Relaxed structures: Fm-3m LaSe(100) on Fm-3m HoTe(100)

1 cell of LaSe(100) on 1 of HoTe(100), with [01-1] along [011]; the film is strained by +0.1% and +0.1% in the plane and +0.2% along its normal. The learned potential PET-MAD placed the film on the substrate, for up to three pairs of terminations. DFT then relaxed up to 6 Å on each side of the interface, with the rest of the substrate held and the rest of the film rigid, and the same atoms of each slab alone.

The interface (4 Ho, 4 La, 4 Se and 4 Te atoms), relaxed in r2SCAN+rVV10:
16
Lattice="4.3053 0 0 0 4.3053 0 0 0 35.84" pbc="T T F"
Te 0.009 4.272 6.925
Ho 2.161 2.12 7.615
Ho 0.009 4.268 10.032
Te 2.162 2.118 10.574
Ho 2.165 2.13 13.505
Te 0.012 4.282 13.51
Te 2.164 2.134 16.481
Ho 0.011 4.286 16.796
Se 0.014 4.291 19.604
La 2.167 2.139 19.661
La 0.016 4.293 22.645
Se 2.169 2.14 22.669
Se 0.016 4.293 25.65
La 2.169 2.14 25.694
La 0.015 4.298 28.55
Se 2.169 2.146 28.843

The strained slab of Fm-3m LaSe(100) alone (4 La and 4 Se atoms), relaxed in r2SCAN+rVV10:
8
Lattice="4.3053 0 0 0 4.3053 0 0 0 22.4" pbc="T T F"
Se 0.018 4.29 6.502
La 2.171 2.138 6.835
Se 2.171 2.134 9.729
La 0.019 4.287 9.668
La 2.172 2.133 12.732
Se 0.019 4.286 12.688
La 0.018 4.291 15.588
Se 2.172 2.138 15.881
